Relaxed crystal structures

Y2PtZn (P21/m), relaxed in r2SCAN:
{"group": "P2_1/m", "cell": {"a": 5.831, "b": 4.477, "c": 7.519, "beta": 112.75}, "sites": [["Y", "2e", 0.2121, 0.25, 0.4302], ["Y", "2e", 0.2335, 0.25, 0.9169], ["Pt", "2e", 0.645, 0.25, 0.2902], ["Zn", "2e", 0.6683, 0.25, 0.7939]]}

Sr2LaPt (P4/nmm), relaxed in r2SCAN:
{"group": "P4/nmm", "origin": 2, "cell": {"a": 4.224, "c": 18.621}, "sites": [["Sr", "2c", 0.25, 0.25, 0.0845], ["Sr", "2c", 0.25, 0.25, 0.7454], ["La", "2c", 0.25, 0.25, 0.4244], ["Pt", "2c", 0.25, 0.25, 0.5837]]}

Sr2LaPt (Pnma), relaxed in r2SCAN:
{"group": "Pnma", "cell": {"a": 7.805, "b": 10.671, "c": 7.077}, "sites": [["Sr", "8d", 0.1692, 0.0734, 0.322], ["La", "4c", 0.0509, 0.25, 0.8311], ["Pt", "4c", 0.8704, 0.25, 0.4786]]}

Sr2LaPt (P4/nmm), relaxed in revTPSS:
{"group": "P4/nmm", "origin": 2, "cell": {"a": 4.191, "c": 18.388}, "sites": [["Sr", "2c", 0.25, 0.25, 0.0838], ["Sr", "2c", 0.25, 0.25, 0.7466], ["La", "2c", 0.25, 0.25, 0.4234], ["Pt", "2c", 0.25, 0.25, 0.5836]]}

BaPtGe2 (Cmcm), relaxed in r2SCAN:
{"group": "Cmcm", "cell": {"a": 4.724, "b": 17.893, "c": 4.426}, "sites": [["Ba", "4c", 0, 0.1073, 0.25], ["Pt", "4c", 0, 0.3171, 0.25], ["Ge", "4c", 0, 0.4594, 0.25], ["Ge", "4c", 0, 0.7505, 0.25]]}

K2PtIn (R3m), relaxed in r2SCAN:
{"group": "R3m", "cell": {"a": 4.592, "c": 27.54}, "sites": [["K", "3a", 0, 0, 0], ["K", "3a", 0, 0, 0.1685], ["Pt", "3a", 0, 0, 0.4175], ["In", "3a", 0, 0, 0.7509]]}

K2PtIn (P4/nmm), relaxed in r2SCAN:
{"group": "P4/nmm", "origin": 2, "cell": {"a": 5.092, "c": 11.558}, "sites": [["In", "2a", 0.75, 0.25, 0], ["Pt", "2c", 0.25, 0.25, 0.0811], ["K", "2c", 0.25, 0.25, 0.795], ["K", "2c", 0.25, 0.25, 0.3609]]}

HfPtZn2 (F-43m), relaxed in r2SCAN:
{"group": "F-43m", "cell": {"a": 6.333}, "sites": [["Hf", "4a", 0, 0, 0], ["Zn", "4b", 0.5, 0.5, 0.5], ["Pt", "4c", 0.25, 0.25, 0.25], ["Zn", "4d", 0.75, 0.75, 0.75]]}
